Relaxed structures from a DFT study of SiH2Cl adsorbed on Ir(111)

They can include metastable forms and reference structures, such as a clean host or a free molecule. Learned potentials proposed many of the starting structures, and made any amorphous part.

A slab (ClH2Ir96Si), relaxed in rev-vdW-DF2 with the first 64 atoms held:
100
Lattice="10.9144 0 0 -5.4572 9.4522 0 0 0 27.5" pbc="T T F"
Ir 1.364 0.788 6
Ir 4.093 0.788 6
Ir 6.822 0.788 6
Ir 9.55 0.788 6
Ir 0 3.151 6
Ir 2.729 3.151 6
Ir 5.457 3.151 6
Ir 8.186 3.151 6
Ir -1.364 5.514 6
Ir 1.364 5.514 6
Ir 4.093 5.514 6
Ir 6.822 5.514 6
Ir -2.729 7.877 6
Ir 0 7.877 6
Ir 2.729 7.877 6
Ir 5.457 7.877 6
Ir 0 0 8.228
Ir 2.729 0 8.228
Ir 5.457 0 8.228
Ir 8.186 0 8.228
Ir -1.364 2.363 8.228
Ir 1.364 2.363 8.228
Ir 4.093 2.363 8.228
Ir 6.822 2.363 8.228
Ir -2.729 4.726 8.228
Ir 0 4.726 8.228
Ir 2.729 4.726 8.228
Ir 5.457 4.726 8.228
Ir -4.093 7.089 8.228
Ir -1.364 7.089 8.228
Ir 1.364 7.089 8.228
Ir 4.093 7.089 8.228
Ir 0 1.575 10.456
Ir 2.729 1.575 10.456
Ir 5.457 1.575 10.456
Ir 8.186 1.575 10.456
Ir -1.364 3.938 10.456
Ir 1.364 3.938 10.456
Ir 4.093 3.938 10.456
Ir 6.822 3.938 10.456
Ir -2.729 6.301 10.456
Ir 0 6.301 10.456
Ir 2.729 6.301 10.456
Ir 5.457 6.301 10.456
Ir -4.093 8.665 10.456
Ir -1.364 8.665 10.456
Ir 1.364 8.665 10.456
Ir 4.093 8.665 10.456
Ir 1.364 0.788 12.684
Ir 4.093 0.788 12.684
Ir 6.822 0.788 12.684
Ir 9.55 0.788 12.684
Ir 0 3.151 12.684
Ir 2.729 3.151 12.684
Ir 5.457 3.151 12.684
Ir 8.186 3.151 12.684
Ir -1.364 5.514 12.684
Ir 1.364 5.514 12.684
Ir 4.093 5.514 12.684
Ir 6.822 5.514 12.684
Ir -2.729 7.877 12.684
Ir 0 7.877 12.684
Ir 2.729 7.877 12.684
Ir 5.457 7.877 12.684
Ir 5.465 0 14.895
Ir -1.363 2.362 14.898
Ir 1.369 2.358 14.897
Ir 4.103 2.367 14.9
Ir 6.825 2.375 14.925
Ir 0.004 4.724 14.897
Ir 2.739 4.726 14.896
Ir 5.466 4.728 14.922
Ir 8.176 4.72 14.919
Ir -1.367 7.081 14.898
Ir 1.375 7.086 14.902
Ir 4.102 7.083 14.901
Ir 6.818 7.076 14.907
Ir -5.451 9.443 14.898
Ir -2.729 9.443 14.903
Ir 2.737 9.446 14.905
Ir 8.212 1.549 17.078
Ir 0.014 1.568 17.082
Ir 2.74 1.565 17.082
Ir 5.459 1.551 17.076
Ir -1.328 3.929 17.076
Ir 1.376 3.929 17.078
Ir 4.073 3.915 17.076
Ir -2.689 6.313 17.073
Ir 0.015 6.295 17.08
Ir 2.728 6.294 17.078
Ir -4.074 8.669 17.08
Ir -1.348 8.658 17.081
Ir 1.374 8.657 17.082
Ir 4.104 8.663 17.081
Ir 6.846 3.912 17.153
Ir 5.464 6.306 17.19
Si 5.654 5.968 19.469
Cl 6.785 4.062 19.634
H 4.442 5.622 20.271
H 6.524 6.865 20.287
